Relaxed structures: P63/mcm Sc5Si3(0001) on P63/mmc Mg(0001)

3 cells of Sc5Si3(0001) on 19 of Mg(0001), with [01-10] along [7-810]; the film is strained by +0.3% and +0.3% in the plane and +0.0% along its normal. The learned potential PET-MAD placed the film on the substrate, for up to three pairs of terminations. DFT then relaxed up to 6 Å on each side of the interface, with the rest of the substrate held and the rest of the film rigid, and the same atoms of each slab alone.

The interface (95 Mg, 60 Sc and 36 Si atoms), relaxed in r2SCAN+rVV10:
191
Lattice="-1.5709 -13.6042 0 10.9962 -8.1625 0 0 0 35.84" pbc="T T F"
Mg 6.284 -18.139 6.681
Mg 9.425 -18.139 6.681
Mg 1.571 -15.418 6.681
Mg 4.713 -15.418 6.681
Mg 7.855 -15.418 6.681
Mg 0 -12.697 6.681
Mg 3.142 -12.697 6.681
Mg 6.284 -12.697 6.681
Mg 9.425 -12.697 6.681
Mg 1.571 -9.976 6.681
Mg 4.713 -9.976 6.681
Mg 7.855 -9.976 6.681
Mg 0 -7.255 6.681
Mg 3.142 -7.255 6.681
Mg 6.284 -7.255 6.681
Mg 9.425 -7.255 6.681
Mg 1.571 -4.534 6.681
Mg 4.713 -4.534 6.681
Mg 0 -1.814 6.681
Mg 9.427 -19.954 9.298
Mg 4.714 -17.233 9.298
Mg 7.856 -17.233 9.298
Mg 0.001 -14.512 9.298
Mg 3.143 -14.512 9.298
Mg 6.285 -14.512 9.298
Mg 9.427 -14.512 9.298
Mg 1.572 -11.791 9.298
Mg 4.714 -11.791 9.298
Mg 7.856 -11.791 9.298
Mg 0.001 -9.07 9.298
Mg 3.143 -9.07 9.298
Mg 6.285 -9.071 9.298
Mg 9.427 -9.071 9.298
Mg 1.572 -6.35 9.298
Mg 4.714 -6.35 9.298
Mg 7.856 -6.35 9.298
Mg 0.001 -3.629 9.298
Mg 3.143 -3.629 9.298
Mg 6.283 -18.139 11.895
Mg 9.425 -18.139 11.895
Mg 1.571 -15.418 11.895
Mg 4.713 -15.418 11.895
Mg 7.854 -15.418 11.895
Mg 0 -12.697 11.895
Mg 3.142 -12.697 11.895
Mg 6.283 -12.697 11.895
Mg 9.425 -12.697 11.895
Mg 1.571 -9.976 11.895
Mg 4.713 -9.976 11.895
Mg 7.854 -9.976 11.895
Mg 0 -7.256 11.895
Mg 3.142 -7.256 11.895
Mg 6.283 -7.256 11.895
Mg 9.425 -7.256 11.895
Mg 1.571 -4.535 11.895
Mg 4.713 -4.535 11.895
Mg 0 -1.814 11.895
Mg 1.554 -11.826 14.185
Mg 4.742 -11.781 14.187
Mg 3.115 -9.042 14.187
Mg 9.468 -14.593 14.398
Mg 6.349 -14.412 14.447
Mg 9.321 -9.065 14.4
Mg 4.58 -6.335 14.446
Mg 3.182 -3.547 14.41
Mg 9.471 -20.062 14.45
Mg 0.03 -14.565 14.543
Mg 7.869 -11.737 14.538
Mg 1.507 -6.353 14.535
Mg 4.681 -17.28 14.729
Mg 7.817 -17.184 14.727
Mg 7.902 -6.341 14.744
Mg 3.178 -14.427 15.005
Mg 0.057 -9.157 15
Mg 6.182 -9.07 15.017
Mg -0.013 -3.633 15.075
Mg 3.12 -10.887 16.404
Mg 0.724 -12.57 16.87
Mg 5.767 -12.108 16.879
Mg 2.827 -7.98 16.876
Mg 8.898 -13.307 16.991
Mg 10.693 -9.266 16.994
Mg 2.299 -4.66 17.001
Mg 8.632 -19.034 17.073
Mg 5.836 -15.627 17.073
Mg 5.863 -6.151 17.074
Mg 3.327 -17.02 18.049
Mg 8.31 -7.633 18.045
Mg 8.682 -16.174 18.061
Mg 0.847 -15.289 18.089
Mg 8.053 -10.648 18.101
Mg 5.428 -9.008 18.142
Mg 0.423 -6.721 18.09
Mg 3.574 -13.84 18.152
Mg 0.312 -9.81 18.151
Sc 6.255 -18.143 19.038
Sc -0.033 -3.632 19.086
Sc 6.797 -13.611 19.231
Sc -1.094 -12.722 19.227
Sc 3.621 -6.332 19.227
Sc 3.109 -10.883 19.264
Si 7.582 -20.147 20.63
Si 7.321 -15.982 20.632
Si 1.299 -5.627 20.647
Si 5.414 -4.684 20.631
Si 4.453 -12.896 20.694
Si 8.562 -11.943 20.659
Si 0.692 -11.043 20.696
Si 4.173 -8.714 20.696
Sc 6.519 -7.287 20.747
Si 1.028 -1.476 20.651
Sc 9.28 -17.891 20.752
Sc 4.515 -15.638 20.751
Sc 9.666 -14.545 20.777
Sc 1.8 -13.646 20.819
Sc 6.147 -10.639 20.818
Sc 9.229 -9.295 20.775
Sc 1.366 -8.373 20.814
Sc 2.999 -3.378 20.769
Sc 6.25 -18.14 22.063
Sc 6.784 -13.624 22.103
Sc -1.1 -12.705 22.099
Sc 3.106 -10.885 22.127
Sc 3.635 -6.335 22.1
Sc -0.031 -3.632 22.083
Si 8.569 -18.831 23.534
Si 5.684 -15.785 23.538
Si 9.202 -13.466 23.544
Si 10.39 -9.432 23.542
Si 6.061 -6.201 23.534
Si 2.293 -4.316 23.544
Sc 3.349 -17.18 23.573
Sc 8.528 -16.11 23.575
Sc 0.665 -15.199 23.586
Sc 3.73 -13.876 23.581
Si 1.337 -12.562 23.552
Si 5.444 -11.577 23.552
Sc 8.066 -10.844 23.586
Sc 0.202 -9.931 23.58
Sc 5.385 -8.845 23.578
Si 2.538 -8.513 23.552
Sc 8.436 -7.525 23.572
Sc 0.588 -6.611 23.587
Sc 6.249 -18.14 25.026
Sc 6.77 -13.605 25.024
Sc -1.084 -12.698 25.024
Sc 3.107 -10.884 25.026
Sc 3.628 -6.349 25.024
Sc -0.035 -3.629 25.026
Sc 9.276 -17.891 26.441
Sc 4.522 -15.643 26.441
Sc 9.663 -14.536 26.439
Sc 1.809 -13.629 26.439
Sc 6.134 -10.635 26.441
Sc 9.235 -9.294 26.441
Sc 1.38 -8.387 26.441
Sc 6.521 -7.28 26.439
Sc 2.992 -3.38 26.441
Si 7.573 -20.188 26.465
Si 7.359 -15.968 26.462
Si 4.431 -12.932 26.465
Si 8.527 -11.914 26.463
Si 0.673 -11.007 26.463
Si 4.218 -8.712 26.462
Si 1.289 -5.677 26.465
Si 5.386 -4.659 26.463
Si 1.076 -1.457 26.462
Sc 6.249 -18.141 28.025
Sc 6.772 -13.607 28.024
Sc -1.083 -12.7 28.024
Sc 3.107 -10.885 28.025
Sc 3.63 -6.351 28.024
Sc -0.035 -3.63 28.025
Si 8.661 -18.721 29.169
Sc 8.376 -16.089 29.207
Si 5.546 -15.761 29.176
Sc 3.82 -13.754 29.209
Si 9.253 -13.593 29.17
Si 1.398 -12.687 29.17
Si 5.52 -11.466 29.169
Sc 8.122 -10.975 29.209
Sc 0.268 -10.068 29.209
Si 10.258 -9.413 29.176
Sc 5.234 -8.834 29.207
Si 2.404 -8.506 29.176
Sc 8.533 -7.405 29.209
Sc 0.678 -6.498 29.209
Si 6.111 -6.338 29.17
Si 2.378 -4.21 29.169
Sc 4.98 -3.72 29.209
Sc 2.093 -1.578 29.207

The strained slab of P63/mcm Sc5Si3(0001) alone (60 Sc and 36 Si atoms), relaxed in r2SCAN+rVV10:
96
Lattice="-1.5709 -13.6042 0 10.9962 -8.1625 0 0 0 23.04" pbc="T T F"
Sc 6.245 -18.14 6.509
Sc 6.765 -13.608 6.509
Sc -1.09 -12.701 6.509
Sc 3.102 -10.884 6.509
Sc 3.623 -6.353 6.509
Sc -0.04 -3.628 6.509
Si 7.576 -20.175 7.798
Si 7.338 -15.971 7.799
Si 4.434 -12.92 7.797
Si 8.529 -11.933 7.8
Si 0.675 -11.026 7.8
Si 4.196 -8.716 7.798
Si 1.293 -5.664 7.797
Si 5.387 -4.678 7.8
Si 1.054 -1.46 7.798
Sc 9.236 -17.941 8.142
Sc 4.573 -15.652 8.141
Sc 9.635 -14.487 8.144
Sc 1.781 -13.58 8.144
Sc 6.094 -10.686 8.142
Sc 9.286 -9.304 8.141
Sc 1.431 -8.397 8.141
Sc 6.493 -7.232 8.145
Sc 2.952 -3.43 8.142
Sc 6.242 -18.141 9.368
Sc 6.766 -13.606 9.368
Sc -1.088 -12.7 9.368
Sc 3.101 -10.886 9.368
Sc 3.624 -6.351 9.368
Sc -0.04 -3.63 9.368
Si 8.581 -18.821 10.84
Si 5.662 -15.778 10.84
Si 9.198 -13.477 10.839
Si 1.343 -12.571 10.839
Si 5.439 -11.566 10.84
Si 10.375 -9.429 10.84
Si 2.521 -8.522 10.84
Si 6.056 -6.222 10.84
Si 2.297 -4.31 10.84
Sc 3.345 -17.192 10.885
Sc 8.511 -16.105 10.886
Sc 0.657 -15.198 10.886
Sc 3.729 -13.868 10.886
Sc 8.057 -10.844 10.885
Sc 0.203 -9.937 10.885
Sc 5.369 -8.85 10.887
Sc 8.442 -7.52 10.886
Sc 0.588 -6.613 10.887
Sc 6.242 -18.141 12.31
Sc 6.764 -13.606 12.308
Sc -1.091 -12.699 12.308
Sc 3.101 -10.885 12.31
Sc 3.622 -6.35 12.308
Sc -0.041 -3.63 12.31
Si 7.566 -20.189 13.749
Sc 9.27 -17.892 13.725
Si 7.353 -15.969 13.746
Sc 4.516 -15.644 13.725
Sc 9.657 -14.536 13.723
Sc 1.803 -13.629 13.723
Si 4.425 -12.933 13.749
Si 8.521 -11.915 13.747
Si 0.667 -11.008 13.747
Sc 6.128 -10.636 13.725
Sc 9.228 -9.295 13.725
Si 4.211 -8.713 13.746
Sc 1.374 -8.388 13.725
Sc 6.515 -7.281 13.723
Si 1.283 -5.678 13.749
Si 5.38 -4.66 13.747
Sc 2.986 -3.38 13.725
Si 1.07 -1.458 13.746
Sc 6.242 -18.142 15.309
Sc 6.765 -13.608 15.308
Sc -1.089 -12.701 15.308
Sc 3.101 -10.886 15.309
Sc 3.624 -6.352 15.308
Sc -0.041 -3.63 15.309
Si 8.655 -18.722 16.454
Sc 8.37 -16.09 16.491
Si 5.54 -15.762 16.46
Sc 3.814 -13.754 16.493
Si 9.246 -13.594 16.454
Si 1.392 -12.687 16.454
Si 5.513 -11.467 16.454
Sc 8.116 -10.976 16.493
Sc 0.262 -10.069 16.493
Si 10.252 -9.413 16.46
Sc 5.228 -8.834 16.491
Si 2.398 -8.506 16.46
Sc 8.527 -7.406 16.493
Sc 0.672 -6.499 16.493
Si 6.105 -6.339 16.454
Si 2.372 -4.211 16.454
Sc 4.974 -3.72 16.493
Sc 2.087 -1.579 16.491

The interface (95 Mg, 60 Sc and 36 Si atoms), relaxed in r2SCAN+rVV10:
191
Lattice="-1.5709 -13.6042 0 10.9962 -8.1625 0 0 0 38.4" pbc="T T F"
Mg 6.284 -18.139 7.663
Mg 9.425 -18.139 7.663
Mg 1.571 -15.418 7.663
Mg 4.713 -15.418 7.663
Mg 7.855 -15.418 7.663
Mg 0 -12.697 7.663
Mg 3.142 -12.697 7.663
Mg 6.284 -12.697 7.663
Mg 9.425 -12.697 7.663
Mg 1.571 -9.976 7.663
Mg 4.713 -9.976 7.663
Mg 7.855 -9.976 7.663
Mg 0 -7.255 7.663
Mg 3.142 -7.255 7.663
Mg 6.284 -7.255 7.663
Mg 9.425 -7.255 7.663
Mg 1.571 -4.534 7.663
Mg 4.713 -4.534 7.663
Mg 0 -1.814 7.663
Mg 9.427 -19.954 10.279
Mg 4.714 -17.233 10.279
Mg 7.856 -17.233 10.279
Mg 0.001 -14.512 10.279
Mg 3.143 -14.512 10.279
Mg 6.285 -14.512 10.279
Mg 9.427 -14.512 10.279
Mg 1.572 -11.791 10.279
Mg 4.714 -11.791 10.279
Mg 7.856 -11.791 10.279
Mg 0.001 -9.07 10.279
Mg 3.143 -9.07 10.279
Mg 6.285 -9.071 10.279
Mg 9.427 -9.071 10.279
Mg 1.572 -6.35 10.279
Mg 4.714 -6.35 10.279
Mg 7.856 -6.35 10.279
Mg 0.001 -3.629 10.279
Mg 3.143 -3.629 10.279
Mg 6.283 -18.139 12.876
Mg 9.425 -18.139 12.876
Mg 1.571 -15.418 12.876
Mg 4.713 -15.418 12.876
Mg 7.854 -15.418 12.876
Mg 0 -12.697 12.876
Mg 3.142 -12.697 12.876
Mg 6.283 -12.697 12.876
Mg 9.425 -12.697 12.876
Mg 1.571 -9.976 12.876
Mg 4.713 -9.976 12.876
Mg 7.854 -9.976 12.876
Mg 0 -7.256 12.876
Mg 3.142 -7.256 12.876
Mg 6.283 -7.256 12.876
Mg 9.425 -7.256 12.876
Mg 1.571 -4.535 12.876
Mg 4.713 -4.535 12.876
Mg 0 -1.814 12.876
Mg 7.919 -17.122 15.165
Mg 9.389 -19.959 15.331
Mg 6.33 -14.523 15.348
Mg 3.138 -14.486 15.401
Mg 9.43 -14.515 15.446
Mg 1.565 -11.815 15.361
Mg 4.687 -11.847 15.385
Mg 0.009 -9.021 15.402
Mg 7.892 -6.322 15.413
Mg -0.023 -14.556 15.518
Mg 9.368 -9.215 15.469
Mg 6.185 -9.067 15.453
Mg 4.751 -6.296 15.468
Mg -0.075 -3.644 15.456
Mg 3.208 -3.59 15.466
Mg 1.559 -6.294 15.697
Mg 3.071 -9.076 15.784
Mg 4.824 -17.165 15.975
Mg 7.789 -11.828 16.075
Mg -0.075 -10.873 17.656
Mg 9.564 -7.46 17.691
Mg 7.706 -17.902 17.787
Mg 4.931 -13.8 17.834
Mg 4.637 -10.552 18.017
Mg 1.499 -3.218 17.966
Mg 7.693 -14.883 18.104
Mg 2.413 -15.332 18.246
Mg 10.07 -13.17 18.154
Mg 2.405 -12.4 18.248
Mg 4.518 -7.615 18.249
Mg 4.377 -4.591 18.155
Mg 7.194 -9.086 18.299
Mg -0.631 -7.989 18.258
Mg 6.988 -6.055 18.302
Mg -0.221 -13.772 18.416
Mg 1.925 -6.083 18.724
Mg 6.945 -12.044 19.015
Sc 5.258 -16.584 19.221
Sc 9.903 -10.255 19.156
Sc 2.057 -9.296 19.206
Mg 9.047 -19.421 19.646
Si 0.365 -4.118 20.531
Si 6.369 -14.412 20.608
Si 3.469 -11.314 20.65
Si 6.595 -18.596 20.731
Si 2.934 -16.759 20.753
Sc 3.558 -14.099 20.848
Si -0.26 -9.523 20.849
Si 3.179 -7.267 20.817
Sc 8.306 -16.4 20.86
Si -1.5 -13.581 20.884
Sc 0.856 -12.105 20.933
Si 7.686 -10.392 20.925
Sc 5.203 -9.137 20.887
Sc 8.282 -7.747 20.904
Sc 5.533 -5.778 20.935
Sc 2.051 -1.848 20.884
Sc 8.778 -13.089 21.028
Sc 0.334 -6.897 21.043
Sc 5.791 -12.101 22.092
Sc 2.628 -4.804 22.053
Sc 5.34 -16.565 22.196
Sc 10.101 -10.323 22.214
Sc 2.145 -9.415 22.226
Sc 8.925 -19.319 22.317
Si 4.731 -14.231 23.637
Si 8.242 -11.943 23.624
Si 4.494 -10.06 23.637
Si 1.584 -6.997 23.639
Si 5.088 -4.683 23.602
Si 7.613 -17.292 23.678
Sc 2.414 -15.663 23.669
Sc 7.571 -14.58 23.708
Sc -0.283 -13.689 23.702
Sc 2.773 -12.344 23.7
Si 0.383 -11.046 23.668
Sc 7.112 -9.32 23.675
Sc -0.753 -8.409 23.721
Si 9.438 -7.918 23.652
Sc 4.416 -7.327 23.672
Sc 7.476 -5.998 23.702
Si 1.375 -2.81 23.66
Sc -0.359 -5.095 23.769
Sc 8.959 -19.338 25.124
Sc 5.297 -16.618 25.127
Sc 5.818 -12.083 25.124
Sc 10.009 -10.269 25.127
Sc 2.155 -9.363 25.127
Sc 2.676 -4.827 25.124
Sc 8.33 -16.364 26.532
Sc 3.56 -14.116 26.534
Sc 8.71 -13.023 26.533
Sc 0.855 -12.116 26.533
Sc 5.189 -9.109 26.532
Sc 8.273 -7.768 26.534
Sc 0.419 -6.861 26.534
Sc 5.568 -5.768 26.533
Sc 2.047 -1.853 26.532
Si 6.596 -18.656 26.562
Si 2.882 -16.724 26.561
Si 6.41 -14.47 26.561
Si -1.444 -13.563 26.561
Si 3.455 -11.401 26.562
Si 7.595 -10.376 26.561
Si -0.259 -9.469 26.561
Si 3.268 -7.215 26.561
Si 0.313 -4.145 26.562
Sc 8.961 -19.338 27.939
Sc 5.82 -12.083 27.939
Sc 2.678 -4.827 27.939
Sc 5.295 -16.617 28.152
Sc 10.008 -10.268 28.152
Sc 2.154 -9.361 28.152
Sc 2.449 -15.7 29.256
Sc 7.514 -14.606 29.254
Sc -0.341 -13.699 29.254
Sc 2.786 -12.286 29.256
Sc 7.161 -9.351 29.256
Sc -0.693 -8.444 29.256
Sc 4.372 -7.35 29.254
Sc 7.499 -5.937 29.256
Sc -0.356 -5.03 29.256
Si 7.719 -17.338 29.448
Si 4.578 -10.082 29.448
Si 1.436 -2.826 29.448
Si 4.713 -14.159 29.452
Si 8.174 -12.007 29.452
Si 0.32 -11.1 29.452
Si 9.425 -7.81 29.452
Si 1.571 -6.903 29.452
Si 5.032 -4.751 29.452
Sc 8.96 -19.331 30.781
Sc 5.818 -12.076 30.781
Sc 2.676 -4.82 30.781

The strained slab of P63/mcm Sc5Si3(0001) alone (60 Sc and 36 Si atoms), relaxed in r2SCAN+rVV10:
96
Lattice="-1.5709 -13.6042 0 10.9962 -8.1625 0 0 0 25.6" pbc="T T F"
Sc 5.282 -16.62 7.113
Sc 9.994 -10.271 7.113
Sc 2.14 -9.364 7.113
Si 6.53 -18.631 8.43
Si 2.918 -16.694 8.435
Si 6.401 -14.534 8.431
Si -1.454 -13.627 8.431
Si 3.389 -11.376 8.43
Si 7.631 -10.345 8.435
Si -0.224 -9.438 8.435
Si 3.259 -7.279 8.431
Si 0.247 -4.12 8.43
Sc 8.297 -16.437 8.66
Sc 3.619 -14.101 8.659
Sc 8.648 -12.973 8.661
Sc 0.794 -12.066 8.661
Sc 5.155 -9.181 8.66
Sc 8.332 -7.752 8.659
Sc 0.478 -6.845 8.659
Sc 5.506 -5.718 8.661
Sc 2.013 -1.926 8.66
Sc 8.947 -19.34 9.776
Sc 5.806 -12.085 9.776
Sc 2.664 -4.829 9.776
Sc 5.286 -16.62 9.963
Sc 9.998 -10.272 9.963
Sc 2.144 -9.365 9.963
Si 7.64 -17.314 11.346
Si 4.707 -14.233 11.347
Si 8.216 -11.965 11.346
Si 0.362 -11.058 11.346
Si 4.498 -10.059 11.346
Si 9.419 -7.884 11.347
Si 1.565 -6.977 11.347
Si 5.074 -4.709 11.346
Si 1.356 -2.803 11.346
Sc 2.395 -15.676 11.377
Sc 7.543 -14.589 11.378
Sc -0.311 -13.682 11.378
Sc 2.771 -12.338 11.378
Sc 7.108 -9.327 11.377
Sc -0.747 -8.42 11.377
Sc 4.402 -7.334 11.378
Sc 7.484 -5.989 11.378
Sc -0.371 -5.082 11.378
Sc 8.947 -19.34 12.806
Sc 5.284 -16.62 12.809
Sc 5.805 -12.085 12.806
Sc 9.997 -10.271 12.809
Sc 2.142 -9.365 12.809
Sc 2.663 -4.829 12.806
Si 6.584 -18.658 14.244
Si 2.87 -16.727 14.243
Sc 8.318 -16.366 14.214
Si 6.397 -14.472 14.242
Sc 3.548 -14.118 14.215
Si -1.457 -13.565 14.242
Sc 8.697 -13.025 14.214
Sc 0.843 -12.118 14.214
Si 3.442 -11.403 14.244
Si 7.582 -10.378 14.243
Si -0.272 -9.471 14.243
Sc 5.176 -9.111 14.214
Sc 8.26 -7.77 14.215
Si 3.256 -7.217 14.242
Sc 0.406 -6.863 14.215
Sc 5.555 -5.77 14.214
Si 0.3 -4.147 14.244
Sc 2.034 -1.855 14.214
Sc 8.949 -19.34 15.62
Sc 5.807 -12.085 15.62
Sc 2.665 -4.829 15.62
Sc 5.283 -16.619 15.834
Sc 9.995 -10.271 15.834
Sc 2.141 -9.364 15.834
Sc 2.436 -15.702 16.938
Sc 7.501 -14.608 16.936
Sc -0.353 -13.701 16.936
Sc 2.773 -12.288 16.938
Sc 7.149 -9.354 16.938
Sc -0.706 -8.447 16.938
Sc 4.359 -7.353 16.936
Sc 7.486 -5.939 16.938
Sc -0.368 -5.032 16.938
Si 7.707 -17.34 17.13
Si 4.7 -14.161 17.134
Si 8.161 -12.009 17.134
Si 0.307 -11.102 17.134
Si 4.565 -10.084 17.13
Si 9.413 -7.812 17.134
Si 1.558 -6.905 17.134
Si 5.02 -4.753 17.134
Si 1.423 -2.829 17.13
Sc 8.947 -19.333 18.462
Sc 5.805 -12.078 18.462
Sc 2.664 -4.822 18.462

The interface (95 Mg, 60 Sc and 36 Si atoms), relaxed in r2SCAN+rVV10:
191
Lattice="-1.5709 -13.6042 0 10.9962 -8.1625 0 0 0 35.84" pbc="T T F"
Mg 6.284 -18.139 6.528
Mg 9.425 -18.139 6.528
Mg 1.571 -15.418 6.528
Mg 4.713 -15.418 6.528
Mg 7.855 -15.418 6.528
Mg 0 -12.697 6.528
Mg 3.142 -12.697 6.528
Mg 6.284 -12.697 6.528
Mg 9.425 -12.697 6.528
Mg 1.571 -9.976 6.528
Mg 4.713 -9.976 6.528
Mg 7.855 -9.976 6.528
Mg 0 -7.255 6.528
Mg 3.142 -7.255 6.528
Mg 6.284 -7.255 6.528
Mg 9.425 -7.255 6.528
Mg 1.571 -4.534 6.528
Mg 4.713 -4.534 6.528
Mg 0 -1.814 6.528
Mg 9.427 -19.954 9.145
Mg 4.714 -17.233 9.145
Mg 7.856 -17.233 9.145
Mg 0.001 -14.512 9.145
Mg 3.143 -14.512 9.145
Mg 6.285 -14.512 9.145
Mg 9.427 -14.512 9.145
Mg 1.572 -11.791 9.145
Mg 4.714 -11.791 9.145
Mg 7.856 -11.791 9.145
Mg 0.001 -9.07 9.145
Mg 3.143 -9.07 9.145
Mg 6.285 -9.071 9.145
Mg 9.427 -9.071 9.145
Mg 1.572 -6.35 9.145
Mg 4.714 -6.35 9.145
Mg 7.856 -6.35 9.145
Mg 0.001 -3.629 9.145
Mg 3.143 -3.629 9.145
Mg 6.283 -18.139 11.742
Mg 9.425 -18.139 11.742
Mg 1.571 -15.418 11.742
Mg 4.713 -15.418 11.742
Mg 7.854 -15.418 11.742
Mg 0 -12.697 11.742
Mg 3.142 -12.697 11.742
Mg 6.283 -12.697 11.742
Mg 9.425 -12.697 11.742
Mg 1.571 -9.976 11.742
Mg 4.713 -9.976 11.742
Mg 7.854 -9.976 11.742
Mg 0 -7.256 11.742
Mg 3.142 -7.256 11.742
Mg 6.283 -7.256 11.742
Mg 9.425 -7.256 11.742
Mg 1.571 -4.535 11.742
Mg 4.713 -4.535 11.742
Mg 0 -1.814 11.742
Mg 4.708 -17.233 14.197
Mg 7.848 -17.201 14.239
Mg 3.12 -14.532 14.238
Mg 4.739 -6.357 14.236
Mg 1.51 -11.771 14.272
Mg 7.801 -11.742 14.276
Mg 3.153 -9.134 14.273
Mg 0.041 -9.029 14.272
Mg 9.491 -9.045 14.276
Mg -0.014 -3.696 14.275
Mg 9.389 -19.942 14.364
Mg 0.032 -14.519 14.423
Mg 9.404 -14.537 14.419
Mg 4.718 -11.823 14.369
Mg 6.268 -9.036 14.428
Mg 1.594 -6.327 14.358
Mg 7.846 -6.373 14.534
Mg 3.12 -3.612 14.547
Mg 6.311 -14.504 14.552
Mg 9.428 -17.995 16.657
Mg 2.999 -12.77 16.662
Mg 3.262 -7.338 16.654
Mg 6.313 -17.834 16.774
Mg 4.418 -15.543 16.779
Mg 9.007 -12.588 16.792
Mg 8.152 -9.675 16.796
Mg 4.958 -4.719 16.774
Mg 0.105 -2.229 16.793
Mg 1.564 -9.983 16.903
Mg -0.08 -12.627 17.008
Mg 4.677 -10.079 17.007
Mg 0.102 -7.236 17
Mg 1.433 -15.336 17.28
Mg 7.99 -15.348 17.284
Mg 6.272 -7.41 17.28
Mg 7.902 -20.478 17.356
Mg 5.918 -12.844 17.356
Mg 1.871 -4.779 17.36
Si 7.832 -17.612 19.081
Si 3.477 -14.332 19.094
Si 4.377 -6.14 19.079
Si 7.607 -13.439 19.364
Si 8.11 -8.036 19.363
Si 1.542 -3.009 19.358
Sc 5.854 -15.709 19.476
Sc 10.266 -12.684 19.463
Sc 2.302 -11.728 19.48
Sc 7.429 -10.72 19.46
Sc -0.323 -9.737 19.482
Sc 10.549 -9.245 19.459
Sc 2.708 -8.46 19.476
Sc 7.017 -5.384 19.476
Sc 4.383 -3.391 19.475
Si -0.34 -12.486 19.667
Si 4.686 -10.363 19.667
Si 0.338 -7.072 19.661
Sc 8.297 -19.854 20.648
Sc 8.835 -15.523 20.637
Sc 1.16 -14.508 20.633
Sc 5.18 -12.805 20.65
Sc 5.689 -8.053 20.632
Sc 2.207 -5.426 20.65
Si -1.274 -13.781 22.062
Si 6.279 -10.528 22.062
Si -0.317 -5.608 22.068
Si 9.454 -17.779 22.222
Si 6.568 -14.739 22.162
Si 2.804 -12.84 22.221
Sc 8.267 -12.435 22.175
Sc 8.646 -9.106 22.169
Si 3.424 -7.464 22.22
Si 7.5 -6.481 22.163
Si 3.188 -3.258 22.162
Sc 0.343 -2.935 22.173
Sc 6.621 -17.453 22.274
Sc 3.941 -15.458 22.272
Sc 0.419 -11.513 22.252
Sc 3.465 -10.195 22.252
Sc 0.802 -8.214 22.253
Sc 5.125 -5.171 22.273
Sc 8.369 -19.988 23.612
Sc 8.905 -15.377 23.61
Sc 1.001 -14.516 23.609
Sc 5.259 -12.677 23.613
Sc 5.777 -8.188 23.608
Sc 2.056 -5.418 23.613
Sc 5.858 -15.677 25.043
Sc 10.186 -12.656 25.044
Sc 2.332 -11.749 25.044
Sc 7.496 -10.66 25.044
Sc -0.359 -9.753 25.044
Sc 10.57 -9.328 25.043
Sc 2.716 -8.421 25.043
Sc 7.044 -5.4 25.044
Sc 4.354 -3.404 25.044
Si 7.781 -17.582 25.094
Si 3.474 -14.39 25.096
Si 7.571 -13.367 25.093
Si -0.283 -12.46 25.093
Si 4.639 -10.327 25.094
Si 8.187 -8.041 25.096
Si 0.332 -7.134 25.096
Si 4.429 -6.112 25.093
Si 1.497 -3.071 25.094
Sc 8.37 -19.949 26.541
Sc 8.894 -15.417 26.539
Sc 1.04 -14.51 26.539
Sc 5.229 -12.693 26.541
Sc 5.753 -8.161 26.539
Sc 2.087 -5.438 26.541
Sc 6.631 -17.45 27.803
Sc 3.933 -15.447 27.806
Sc 8.26 -12.434 27.803
Sc 0.406 -11.527 27.803
Sc 3.489 -10.194 27.803
Sc 8.645 -9.099 27.806
Sc 0.791 -8.192 27.806
Sc 5.119 -5.179 27.803
Sc 0.347 -2.938 27.803
Si 9.409 -17.77 28.076
Si 6.592 -14.686 28.067
Si -1.263 -13.779 28.067
Si 2.821 -12.876 28.067
Si 6.267 -10.515 28.076
Si 3.45 -7.431 28.067
Si 7.534 -6.528 28.067
Si -0.321 -5.621 28.067
Si 3.126 -3.259 28.076
Sc 8.374 -19.954 29.402
Sc 8.896 -15.404 29.401
Sc 1.041 -14.497 29.401
Sc 5.232 -12.698 29.402
Sc 5.754 -8.148 29.401
Sc 2.09 -5.443 29.402
